Relaxed structures: P63/mmc Ti2AlN(0001) on I4/mmm NbGa3(001)

9 cells of Ti2AlN(0001) on 5 of NbGa3(001), with [1-100] along [110]; the film is strained by +3.7% and −0.2% in the plane and −0.8% along its normal. The learned potential PET-MAD placed the film on the substrate, for up to three pairs of terminations. DFT then relaxed up to 6 Å on each side of the interface, with the rest of the substrate held and the rest of the film rigid, and the same atoms of each slab alone.

The interface (18 Al, 45 Ga, 18 N, 15 Nb and 36 Ti atoms), relaxed in r2SCAN+rVV10:
132
Lattice="3.7789 3.7789 0 -11.3368 7.5579 0 0 0 38.4" pbc="T T F"
Ga 0.001 1.897 6.925
Ga -5.673 3.784 6.912
Ga -1.894 3.784 6.912
Ga 1.885 3.784 6.912
Ga -7.557 5.676 6.925
Ga -3.778 5.676 6.925
Ga 0.001 5.676 6.925
Ga -9.452 7.563 6.912
Ga -5.673 7.563 6.912
Ga -7.557 9.454 6.925
Ga -1.884 1.889 9.085
Ga -5.662 5.668 9.085
Ga -1.883 5.668 9.085
Ga -9.441 9.447 9.085
Ga -5.662 9.447 9.085
Nb -3.776 3.777 9.246
Nb 0.003 3.777 9.246
Nb -11.334 7.556 9.246
Nb -7.555 7.556 9.246
Nb -3.776 7.556 9.246
Ga 0.003 1.89 11.345
Ga -5.667 3.781 11.345
Ga -1.888 3.781 11.345
Ga 1.891 3.781 11.345
Ga -7.555 5.668 11.345
Ga -3.776 5.668 11.345
Ga 0.003 5.669 11.345
Ga -9.445 7.56 11.345
Ga -5.667 7.56 11.345
Ga -7.555 9.447 11.345
Nb -1.889 1.889 13.524
Nb 1.891 1.89 13.525
Nb -5.668 5.667 13.517
Nb -1.891 5.665 13.518
Nb -5.668 9.447 13.524
Ga 0.002 0 13.599
Ga -3.78 3.777 13.599
Ga 0 3.779 13.595
Ga -7.558 7.557 13.601
Ga -3.779 7.557 13.592
Ga -0.037 1.865 15.748
Ga -1.874 3.8 15.748
Ga -3.785 5.664 15.74
Ga -5.686 7.533 15.742
Ga 1.86 3.741 15.756
Ga -7.588 5.644 15.751
Ga 0.016 5.685 15.756
Ga -1.898 7.546 15.751
Ga -9.418 7.593 15.764
Ga -7.523 9.476 15.756
Nb -3.804 3.793 17.848
Nb -3.782 7.552 17.847
Nb -0.02 0.025 17.869
Nb 0.005 3.775 17.863
Nb -7.527 7.528 17.86
Ga -1.881 1.942 18.202
Ga -5.621 5.704 18.172
Ga -9.418 9.429 18.23
Ga -1.933 5.603 18.269
Ga -5.722 9.445 18.251
Ti -3.726 5.704 20.347
Ti -5.835 7.768 20.346
Ti 0.389 1.505 20.356
Ti -1.637 3.654 20.356
Ti 1.298 4.361 20.361
Ti -6.733 4.836 20.357
Ti -0.758 6.548 20.376
Ti -8.784 7.031 20.369
Ti -7.864 9.896 20.36
N -1.23 1.936 21.498
N 1.74 2.749 21.502
N -3.32 4.029 21.532
N -0.36 4.857 21.512
N -5.411 6.118 21.488
N -2.47 6.969 21.495
N -10.465 7.401 21.524
N -7.501 8.214 21.531
N -4.582 9.079 21.495
Ti 0.044 3.181 22.646
Ti 2.981 4.025 22.647
Ti -4.998 4.447 22.645
Ti -7.093 6.541 22.643
Ti -4.158 7.383 22.639
Ti -2.888 2.342 22.652
Ti -2.048 5.298 22.656
Ti -9.193 8.654 22.657
Ti -6.24 9.485 22.657
Al 0.447 1.486 24.867
Al -1.652 3.586 24.867
Al 1.287 4.425 24.867
Al -6.691 4.845 24.867
Al -3.751 5.685 24.867
Al -0.812 6.525 24.867
Al -8.79 6.945 24.867
Al -5.851 7.784 24.867
Al -7.95 9.884 24.867
Ti -2.904 2.336 27.057
Ti 0.035 3.176 27.057
Ti 2.975 4.016 27.057
Ti -5.003 4.436 27.057
Ti -2.064 5.276 27.057
Ti -7.103 6.535 27.057
Ti -4.163 7.375 27.057
Ti -9.202 8.635 27.057
Ti -6.263 9.474 27.057
N -1.221 1.921 28.194
N 1.718 2.761 28.194
N -3.321 4.02 28.194
N -0.382 4.86 28.194
N -5.42 6.12 28.194
N -2.481 6.959 28.194
N -10.459 7.379 28.194
N -7.519 8.219 28.194
N -4.58 9.059 28.194
Ti 0.46 1.502 29.349
Ti -1.639 3.601 29.349
Ti 1.3 4.441 29.349
Ti -6.678 4.861 29.349
Ti -3.739 5.7 29.349
Ti -0.799 6.54 29.349
Ti -8.777 6.96 29.349
Ti -5.838 7.8 29.349
Ti -7.937 9.899 29.349
Al -2.87 2.364 31.565
Al 0.069 3.204 31.565
Al 3.008 4.044 31.565
Al -4.969 4.464 31.565
Al -2.03 5.303 31.565
Al -7.069 6.563 31.565
Al -4.13 7.403 31.565
Al -9.168 8.662 31.565
Al -6.229 9.502 31.565

The strained slab of P63/mmc Ti2AlN(0001) alone (18 Al, 18 N and 36 Ti atoms), relaxed in r2SCAN+rVV10:
72
Lattice="3.7789 3.7789 0 -11.3368 7.5579 0 0 0 25.6" pbc="T T F"
Ti 0.462 1.511 7.199
Ti -1.637 3.61 7.199
Ti 1.302 4.45 7.199
Ti -6.676 4.87 7.199
Ti -3.737 5.71 7.199
Ti -0.798 6.55 7.199
Ti -8.775 6.969 7.199
Ti -5.836 7.809 7.199
Ti -7.936 9.909 7.199
N -1.218 1.928 8.303
N 1.721 2.768 8.303
N -3.318 4.027 8.303
N -0.378 4.867 8.303
N -5.417 6.127 8.303
N -2.478 6.967 8.303
N -10.456 7.387 8.303
N -7.516 8.226 8.303
N -4.577 9.066 8.303
Ti -2.895 2.349 9.453
Ti 0.044 3.189 9.453
Ti 2.983 4.029 9.453
Ti -4.995 4.449 9.453
Ti -2.056 5.288 9.453
Ti -7.094 6.548 9.453
Ti -4.155 7.388 9.453
Ti -9.194 8.648 9.453
Ti -6.254 9.487 9.453
Al 0.447 1.492 11.681
Al -1.652 3.591 11.681
Al 1.287 4.431 11.681
Al -6.691 4.851 11.681
Al -3.752 5.691 11.681
Al -0.813 6.531 11.681
Al -8.79 6.95 11.681
Al -5.851 7.79 11.681
Al -7.95 9.89 11.681
Ti -2.904 2.342 13.872
Ti 0.035 3.182 13.872
Ti 2.974 4.022 13.872
Ti -5.003 4.442 13.872
Ti -2.064 5.281 13.872
Ti -7.103 6.541 13.872
Ti -4.164 7.381 13.872
Ti -9.202 8.64 13.872
Ti -6.263 9.48 13.872
N -1.222 1.927 15.008
N 1.718 2.766 15.008
N -3.321 4.026 15.008
N -0.382 4.866 15.008
N -5.42 6.125 15.008
N -2.481 6.965 15.008
N -10.459 7.385 15.008
N -7.52 8.225 15.008
N -4.581 9.065 15.008
Ti 0.46 1.507 16.163
Ti -1.639 3.607 16.163
Ti 1.3 4.447 16.163
Ti -6.678 4.866 16.163
Ti -3.739 5.706 16.163
Ti -0.8 6.546 16.163
Ti -8.777 6.966 16.163
Ti -5.838 7.806 16.163
Ti -7.938 9.905 16.163
Al -2.87 2.37 18.379
Al 0.069 3.21 18.379
Al 3.008 4.05 18.379
Al -4.97 4.469 18.379
Al -2.03 5.309 18.379
Al -7.069 6.569 18.379
Al -4.13 7.408 18.379
Al -9.168 8.668 18.379
Al -6.229 9.508 18.379
